Relaxed structures: Al0.5625Ga0.4375As/InP on In0.75Ga0.25P(001)

Each layer is strained to the substrate's lattice, and an alloy is one quasirandom cell.

Bulk Al0.5625Ga0.4375As, strained in its (001) plane (9 Al, 16 As and 7 Ga atoms), relaxed in r2SCAN+rVV10:
32
Lattice="8.1642 0 0 0 8.1642 0 0 0 11.1005" pbc="T T T"
Al 0 -0.001 0.694
Al 4.083 0 0.697
Al 0 4.083 0.691
Ga 4.083 4.084 0.696
As 2.041 0 2.08
As 6.124 0 2.079
As 2.039 4.082 2.079
As 6.125 4.082 2.078
Al 2.043 2.043 3.469
Ga 6.122 2.043 3.47
Ga 2.042 6.12 3.469
Ga 6.121 6.12 3.469
As 0 2.041 4.856
As 4.082 2.04 4.858
As 0 6.124 4.858
As 4.082 6.125 4.859
Al 4.083 0 6.246
Al 8.163 0 6.246
Ga 4.083 4.083 6.241
Ga 8.163 4.083 6.242
As 2.042 0 7.631
As 6.122 0 7.63
As 2.041 4.082 7.634
As 6.123 4.081 7.633
Al 2.041 2.041 9.019
Al 6.124 2.04 9.022
Al 2.04 6.123 9.016
Ga 6.123 6.122 9.018
As 0.001 2.042 10.408
As 4.082 2.041 10.405
As 0 6.123 10.408
As 4.081 6.124 10.406

A superlattice of the two layers (13 Al, 24 As, 11 Ga, 24 In and 24 P atoms), relaxed in r2SCAN:
96
Lattice="8.1642 0 0 0 8.1642 0 0 0 34.6831" pbc="T T T"
Al 0.002 4.084 0.686
Ga 4.082 4.084 0.7
Al 0.001 8.163 0.693
Al 4.081 8.163 0.695
As 2.041 0.003 2.077
As 6.123 0 2.073
As 2.037 4.08 2.078
As 6.128 4.082 2.075
Al 2.043 2.043 3.466
Ga 6.122 2.042 3.466
Ga 2.042 6.121 3.464
Ga 6.122 6.121 3.465
As 0.001 2.04 4.854
As 4.082 2.039 4.855
As 0 6.125 4.856
As 4.082 6.125 4.857
Al 4.084 0 6.245
Al 8.163 0.001 6.245
Ga 4.083 4.083 6.239
Ga 8.163 4.083 6.239
As 2.042 0 7.629
As 6.123 0.001 7.628
As 2.041 4.082 7.633
As 6.123 4.08 7.631
Al 2.041 2.041 9.016
Al 6.124 2.04 9.02
Al 2.04 6.123 9.013
Ga 6.123 6.121 9.015
As 0.001 2.041 10.404
As 4.082 2.04 10.401
As 0.001 6.123 10.405
As 4.081 6.125 10.403
Al 4.082 0 11.793
Al 0.001 4.083 11.786
Ga 4.083 4.084 11.792
Al 0 8.163 11.79
As 2.041 0.002 13.174
As 6.124 0 13.172
As 2.039 4.08 13.177
As 6.125 4.082 13.175
Al 2.043 2.04 14.568
Ga 6.122 2.041 14.567
Ga 2.042 6.122 14.564
Ga 6.121 6.123 14.565
As 0.003 2.042 15.936
As 4.08 2.041 15.938
As -0.001 6.122 15.939
As 4.082 6.123 15.941
In 4.083 0.001 17.555
In 8.163 0.001 17.554
In 4.083 4.081 17.555
In 8.163 4.081 17.555
P 2.041 0 19.057
P 6.123 0 19.058
P 2.041 4.082 19.057
P 6.123 4.082 19.058
In 2.041 2.041 20.563
In 6.123 2.041 20.563
In 2.041 6.123 20.562
In 6.123 6.123 20.563
P 0 2.041 22.066
P 4.082 2.041 22.066
P 0 6.123 22.066
P 4.082 6.123 22.066
In 0 0 23.569
In 4.082 0 23.569
In 0 4.082 23.569
In 4.082 4.082 23.569
P 2.041 0 25.073
P 6.123 0 25.073
P 2.041 4.082 25.073
P 6.123 4.082 25.072
In 2.041 2.041 26.576
In 6.123 2.041 26.576
In 2.041 6.123 26.576
In 6.123 6.123 26.576
P 0 2.041 28.079
P 4.082 2.041 28.079
P 0 6.123 28.079
P 4.082 6.123 28.079
In 0 0 29.582
In 4.082 0 29.582
In 0 4.082 29.582
In 4.082 4.082 29.582
P 2.041 0 31.087
P 6.123 0 31.086
P 2.041 4.082 31.086
P 6.123 4.082 31.085
In 2.042 2.042 32.589
In 6.123 2.042 32.589
In 2.042 6.122 32.589
In 6.122 6.123 32.587
P 0 2.041 34.11
P 4.082 2.04 34.109
P 4.083 6.124 34.107
P 8.163 6.125 34.108
